Relaxed structures: Sb(0001) on LiCl(110) (rock salt structure)

The metal film is strained to fit the substrate, and the learned potential PET-MAD placed it. DFT then relaxed the substrate's upper half and the film's two nearest planes, with the rest of the film rigid.

The strained film alone (42 Sb atoms), relaxed in r2SCAN+rVV10:
42
Lattice="-7.184 0 0 -3.592 -15.2395 0 0 0 30.8042" pbc="T T F"
Sb -5.393 -6.189 15.947
Sb -1.801 -4.092 15.946
Sb -5.384 -14.949 15.959
Sb -8.993 -12.764 16.006
Sb -5.383 -10.566 15.961
Sb -8.992 -8.447 15.975
Sb -5.4 -1.84 15.978
Sb -6.545 -12.76 17.493
Sb -6.553 -8.389 17.488
Sb -2.971 -6.245 17.503
Sb -6.564 -4.04 17.508
Sb -2.96 -1.893 17.484
Sb -10.159 -14.937 17.555
Sb -2.974 -10.588 17.554
Sb -7.644 -14.942 19.959
Sb -4.052 -12.765 19.959
Sb -7.644 -10.588 19.959
Sb -4.052 -8.411 19.959
Sb -7.644 -6.234 19.959
Sb -4.052 -4.057 19.959
Sb -0.46 -1.88 19.959
Sb -5.249 -14.942 21.469
Sb -8.841 -12.765 21.469
Sb -5.249 -10.588 21.469
Sb -8.841 -8.411 21.469
Sb -5.249 -6.234 21.469
Sb -1.657 -4.057 21.469
Sb -5.249 -1.88 21.469
Sb -10.039 -14.942 23.74
Sb -6.447 -12.765 23.74
Sb -2.854 -10.588 23.74
Sb -6.447 -8.411 23.74
Sb -2.854 -6.234 23.74
Sb -6.447 -4.057 23.74
Sb -2.854 -1.88 23.74
Sb -7.644 -14.942 25.25
Sb -4.052 -12.765 25.25
Sb -7.644 -10.588 25.25
Sb -4.052 -8.411 25.25
Sb -7.644 -6.234 25.25
Sb -4.052 -4.057 25.25
Sb -0.46 -1.88 25.25

The substrate's slab alone (30 Cl and 30 Li atoms), relaxed in r2SCAN+rVV10:
60
Lattice="-7.184 0 0 -3.592 -15.2395 0 0 0 30.8042" pbc="T T F"
Cl -7.192 -12.702 5.5
Cl -3.6 -12.702 5.5
Cl -7.192 -7.622 5.5
Cl -3.6 -7.622 5.5
Cl -7.192 -2.543 5.5
Cl -3.6 -2.543 5.5
Li -7.189 -10.174 5.786
Li -3.597 -10.174 5.786
Li -7.189 -5.094 5.786
Li -3.597 -5.094 5.786
Li -3.597 -0.014 5.786
Li -0.005 -0.014 5.786
Li -8.997 -12.707 7.188
Li -5.405 -12.707 7.188
Li -5.405 -7.627 7.188
Li -1.813 -7.627 7.188
Li -5.405 -2.547 7.188
Li -1.813 -2.547 7.188
Cl -8.986 -10.161 7.337
Cl -5.394 -10.161 7.337
Cl -5.394 -5.081 7.337
Cl -1.802 -5.081 7.337
Cl -5.394 -0.002 7.337
Cl -1.802 -0.002 7.337
Cl -7.184 -12.7 9.146
Cl -3.592 -12.7 9.146
Li -7.184 -10.16 9.146
Li -3.592 -10.16 9.146
Cl -7.184 -7.62 9.146
Cl -3.592 -7.62 9.146
Li -7.184 -5.08 9.146
Li -3.592 -5.08 9.146
Cl -7.184 -2.54 9.146
Cl -3.592 -2.54 9.146
Li -3.592 0 9.146
Li 0 0 9.146
Cl -8.983 -10.159 10.953
Cl -5.391 -10.159 10.953
Cl -5.391 -5.079 10.953
Cl -1.799 -5.079 10.953
Cl -5.391 0.001 10.953
Cl -1.799 0.001 10.953
Li -8.999 -12.704 11.1
Li -5.407 -12.704 11.1
Li -5.407 -7.624 11.1
Li -1.815 -7.624 11.1
Li -5.407 -2.544 11.1
Li -1.815 -2.544 11.1
Li -7.191 -10.198 12.503
Li -3.599 -10.198 12.503
Li -7.191 -5.119 12.503
Li -3.599 -5.119 12.503
Li -7.191 -0.039 12.503
Li -3.599 -0.039 12.503
Cl -7.2 -12.695 12.787
Cl -3.608 -12.695 12.787
Cl -7.2 -7.615 12.787
Cl -3.608 -7.615 12.787
Cl -7.2 -2.535 12.787
Cl -3.608 -2.535 12.787

The strained film alone (42 Sb atoms), relaxed in r2SCAN+rVV10:
42
Lattice="-7.184 0 0 -3.592 -15.2395 0 0 0 30.8042" pbc="T T F"
Sb -5.576 -14.954 14.108
Sb -9.168 -12.776 14.108
Sb -5.576 -10.599 14.108
Sb -9.168 -8.422 14.108
Sb -5.576 -6.245 14.108
Sb -1.984 -4.068 14.108
Sb -5.576 -1.891 14.108
Sb -10.333 -14.954 15.647
Sb -6.741 -12.777 15.647
Sb -3.149 -10.6 15.647
Sb -6.741 -8.423 15.647
Sb -3.149 -6.245 15.647
Sb -6.741 -4.068 15.647
Sb -3.149 -1.891 15.647
Sb -7.834 -14.956 18.046
Sb -4.242 -12.779 18.046
Sb -7.834 -10.602 18.046
Sb -4.242 -8.425 18.046
Sb -7.834 -6.248 18.046
Sb -4.242 -4.071 18.046
Sb -0.65 -1.894 18.046
Sb -5.439 -14.956 19.556
Sb -9.031 -12.779 19.556
Sb -5.439 -10.602 19.556
Sb -9.031 -8.425 19.556
Sb -5.439 -6.248 19.556
Sb -1.847 -4.071 19.556
Sb -5.439 -1.894 19.556
Sb -10.229 -14.956 21.827
Sb -6.636 -12.779 21.827
Sb -3.045 -10.602 21.827
Sb -6.636 -8.425 21.827
Sb -3.044 -6.248 21.827
Sb -6.636 -4.071 21.827
Sb -3.045 -1.894 21.827
Sb -7.834 -14.956 23.337
Sb -4.242 -12.779 23.337
Sb -7.834 -10.602 23.337
Sb -4.242 -8.425 23.337
Sb -7.834 -6.248 23.337
Sb -4.242 -4.071 23.337
Sb -0.65 -1.894 23.337
